Relaxed structures from a DFT study of interstitial H in SiC (P63mc)

They can include metastable forms and reference structures, such as a clean host or a free molecule. Learned potentials proposed many of the starting structures, and made any amorphous part.

A periodic cell (C48HSi48, charge +1), relaxed in DD-RSH-CAM:
97
Lattice="0 0 10.0772 9.2335 5.3309 0 0 10.6619 0" pbc="T T T"
Si 4.614 2.667 0
Si 4.621 7.999 0
H 9.202 14.925 1.429
C 1.536 2.649 1.881
C 4.617 2.665 1.889
C 0 5.332 1.887
C 3.071 5.326 1.887
C 6.139 5.336 1.889
C 1.542 8.004 1.894
C 4.616 7.996 1.889
C 7.695 7.982 1.881
C 0.003 10.614 1.88
C 3.094 10.666 1.888
C 6.161 10.657 1.886
C 7.691 13.336 1.895
Si 1.533 4.442 2.521
Si 4.6 4.437 2.524
Si 3.08 7.1 2.523
Si 6.146 7.109 2.525
Si 9.23 7.137 2.52
Si 4.63 9.769 2.524
Si 7.699 9.773 2.522
Si 3.085 12.439 2.524
Si 6.15 12.43 2.523
Si 9.232 12.434 2.533
Si 7.603 4.427 2.578
Si 1.624 9.759 2.573
C 1.536 4.439 4.412
C 4.613 4.44 4.416
C 7.685 4.441 4.436
C 0 7.109 4.422
C 3.078 7.105 4.415
C 6.153 7.106 4.415
C 9.232 7.092 4.398
C 1.547 9.772 4.434
C 4.62 9.771 4.416
C 7.697 9.771 4.412
C 3.079 12.437 4.414
C 6.155 12.436 4.415
Si 1.544 2.665 5.033
Si 0.001 5.328 5.042
Si 3.075 5.329 5.042
Si 1.543 7.987 5.049
Si 4.615 7.996 5.043
Si 7.69 7.996 5.034
Si 0.001 10.658 5.045
Si 3.092 10.665 5.05
Si 6.159 10.66 5.042
Si 4.618 13.326 5.042
Si 7.691 13.316 5.05
Si 6.141 5.336 5.051
C 0 0.002 6.929
C 1.537 2.667 6.919
C 4.617 2.666 6.928
C 0.001 5.333 6.928
C 3.076 5.332 6.929
C 6.151 5.332 6.931
C 1.541 7.997 6.932
C 4.618 7.997 6.929
C 7.697 7.998 6.919
C 3.083 10.663 6.93
C 6.159 10.663 6.928
C 7.694 13.328 6.932
Si 1.55 0.895 7.541
Si 7.687 6.226 7.542
Si 0.002 3.558 7.552
Si 3.079 3.556 7.554
Si 6.153 3.555 7.558
Si 1.54 6.22 7.559
Si 4.614 6.222 7.56
Si 0.002 8.881 7.55
Si 3.083 8.886 7.558
Si 6.157 8.888 7.554
Si 4.622 11.553 7.559
Si 7.697 11.551 7.559
C 1.555 0.903 9.441
C 0.002 3.56 9.449
C 7.684 6.234 9.442
C 3.079 3.559 9.45
C 6.153 3.559 9.454
C 1.541 6.226 9.455
C 4.617 6.224 9.455
C 0.002 8.899 9.455
C 3.084 8.889 9.453
C 6.158 8.89 9.45
C 4.62 11.555 9.454
C 7.698 11.557 9.455
Si 0.003 0.048 9.962
Si 1.542 2.679 10.067
Si 0.001 5.338 10.076
Si 3.078 5.333 10.076
Si 6.148 5.331 10.074
Si 1.552 8 10.072
Si 7.693 8.01 10.067
Si 3.088 10.662 10.073
Si 6.158 10.665 10.075
Si 7.683 13.33 10.071

A periodic cell (C48HSi48, net moment 1 μB), relaxed in DD-RSH-CAM:
97
Lattice="0 0 10.0772 9.2335 5.3309 0 0 10.6619 0" pbc="T T T"
C -0.001 -0.001 1.874
C 1.539 2.665 1.874
C 4.619 2.667 1.873
C 3.078 5.33 1.876
C 6.155 5.331 1.876
C 1.538 7.992 1.873
C 4.616 7.995 1.876
C 7.691 7.997 1.873
C 3.078 10.661 1.874
C 6.155 10.662 1.876
C 9.232 10.661 1.876
C 7.695 13.326 1.876
Si 3.079 1.777 2.499
Si 1.537 4.442 2.507
Si 4.616 4.441 2.507
Si 7.693 4.441 2.507
Si 3.076 7.106 2.507
Si 6.153 7.107 2.507
Si 9.23 7.108 2.499
Si 1.537 9.77 2.499
Si 4.616 9.772 2.507
Si 7.692 9.772 2.507
Si 6.155 12.438 2.507
Si 9.232 12.437 2.507
C 3.094 1.786 4.387
C 1.538 4.446 4.4
C 4.618 4.443 4.401
C 7.691 4.44 4.4
C -0.001 7.106 4.402
C 3.078 7.106 4.402
C 6.154 7.107 4.402
C 9.217 7.117 4.388
C 1.539 9.753 4.387
C 4.62 9.77 4.4
C 7.694 9.774 4.402
C 6.157 12.438 4.401
Si 0.002 0 5.027
Si 1.54 2.664 5.027
Si 4.624 2.669 5.026
Si 0 5.33 5.026
Si 3.079 5.33 5.026
Si 6.157 5.331 5.026
Si 1.54 7.989 5.026
Si 4.617 7.995 5.026
Si 7.689 8 5.027
Si 3.077 10.663 5.027
Si 6.156 10.663 5.026
Si 7.696 13.327 5.026
H 1.539 0.887 5.668
C 1.54 2.687 6.929
C 4.619 2.666 6.915
C -0.001 5.333 6.914
C 3.08 5.332 6.914
C 6.155 5.33 6.914
C 1.54 7.995 6.915
C 4.619 7.993 6.914
C 7.695 7.997 6.915
C 3.097 10.651 6.93
C 6.159 10.662 6.913
C 7.694 13.326 6.914
C 9.216 15.982 6.93
Si 3.084 3.559 7.55
Si 1.541 6.217 7.545
Si 4.619 6.219 7.545
Si 7.69 6.22 7.549
Si 0 8.878 7.549
Si 3.083 8.877 7.55
Si 6.156 8.886 7.545
Si 9.231 8.891 7.55
Si 1.541 11.55 7.544
Si 4.626 11.551 7.55
Si 7.696 11.55 7.545
Si 6.159 14.216 7.545
C 1.541 0.889 9.445
C -0.001 3.555 9.443
C 3.083 3.555 9.443
C 6.16 3.556 9.44
C 1.541 6.217 9.44
C 4.619 6.22 9.44
C 7.695 6.222 9.443
C 0.003 8.883 9.443
C 3.079 8.882 9.443
C 6.155 8.887 9.44
C 4.621 11.553 9.443
C 7.697 11.551 9.44
Si 0 -0.001 10.063
Si 1.54 2.667 10.063
Si 4.621 2.667 10.064
Si 0 5.331 10.065
Si 3.079 5.331 10.066
Si 6.156 5.331 10.066
Si 1.54 7.993 10.064
Si 4.617 7.996 10.066
Si 7.692 7.998 10.064
Si 3.08 10.661 10.063
Si 6.157 10.662 10.066
Si 7.696 13.327 10.066

A periodic cell (C48HSi48, charge -1), relaxed in DD-RSH-CAM:
97
Lattice="0 0 10.0772 9.2335 5.3309 0 0 10.6619 0" pbc="T T T"
C 0.001 0 1.867
C 1.539 2.664 1.867
C 4.624 2.669 1.867
C -0.001 5.328 1.879
C 3.077 5.328 1.879
C 6.157 5.331 1.879
C 1.538 7.987 1.866
C 4.614 7.996 1.879
C 7.687 8 1.867
C 3.077 10.662 1.867
C 6.153 10.662 1.879
C 7.696 13.328 1.879
Si 3.083 1.78 2.498
Si 1.537 4.434 2.518
Si 4.618 4.441 2.51
Si 7.701 4.446 2.519
Si 0 7.104 2.51
Si 3.075 7.105 2.51
Si 6.153 7.109 2.51
Si 9.226 7.111 2.498
Si 1.538 9.764 2.498
Si 4.609 9.776 2.519
Si 7.69 9.772 2.51
Si 6.155 12.44 2.51
C 3.114 1.798 4.369
C 1.538 4.424 4.409
C 4.624 4.446 4.403
C 7.713 4.453 4.409
C 3.079 7.099 4.403
C 6.148 7.111 4.404
C 9.198 7.13 4.37
C 1.54 9.73 4.37
C 4.6 9.782 4.409
C 7.687 9.779 4.403
C 6.163 12.443 4.403
C 9.232 12.43 4.404
Si 1.54 2.603 5.05
Si 4.624 2.669 5.02
Si 0.005 5.32 5.025
Si 3.075 5.32 5.024
Si 6.17 5.332 5.025
Si 1.54 7.987 5.021
Si 4.611 8.005 5.025
Si 7.687 8.001 5.021
Si 6.145 10.664 5.025
Si 7.703 13.338 5.025
Si 0.062 0.035 5.053
Si 3.022 10.694 5.051
H 1.54 11.547 5.672
C 1.539 2.712 6.944
C 3.082 5.336 6.914
C 6.152 5.33 6.915
C 9.194 5.307 6.947
C 1.54 7.995 6.915
C 4.62 7.989 6.914
C 7.695 7.996 6.915
C 3.119 10.637 6.945
C 6.163 10.662 6.914
C 9.23 10.667 6.915
C 4.616 13.326 6.915
C 7.692 13.323 6.915
Si 1.541 6.217 7.542
Si 4.618 6.218 7.542
Si 6.155 8.886 7.542
Si 1.54 11.55 7.466
Si 7.695 11.55 7.542
Si 6.157 14.215 7.543
Si 0.001 3.564 7.552
Si 3.079 3.563 7.551
Si 7.689 6.215 7.551
Si 3.088 8.878 7.551
Si 4.627 11.545 7.551
Si 9.228 14.211 7.551
C 1.541 0.889 9.415
C 3.086 3.556 9.445
C 6.163 3.557 9.439
C 1.54 6.212 9.438
C 4.619 6.22 9.442
C 7.692 6.224 9.445
C 0.003 8.879 9.445
C 3.077 8.878 9.445
C 6.151 8.889 9.438
C 9.228 8.886 9.445
C 4.623 11.555 9.445
C 7.696 11.551 9.442
Si 0.01 0.005 10.053
Si 1.54 2.655 10.053
Si 4.623 2.669 10.063
Si -0.001 5.328 10.068
Si 3.079 5.328 10.068
Si 6.158 5.332 10.069
Si 1.539 7.989 10.063
Si 4.614 7.997 10.068
Si 7.689 8 10.063
Si 3.07 10.666 10.053
Si 6.154 10.664 10.069
Si 7.697 13.328 10.069
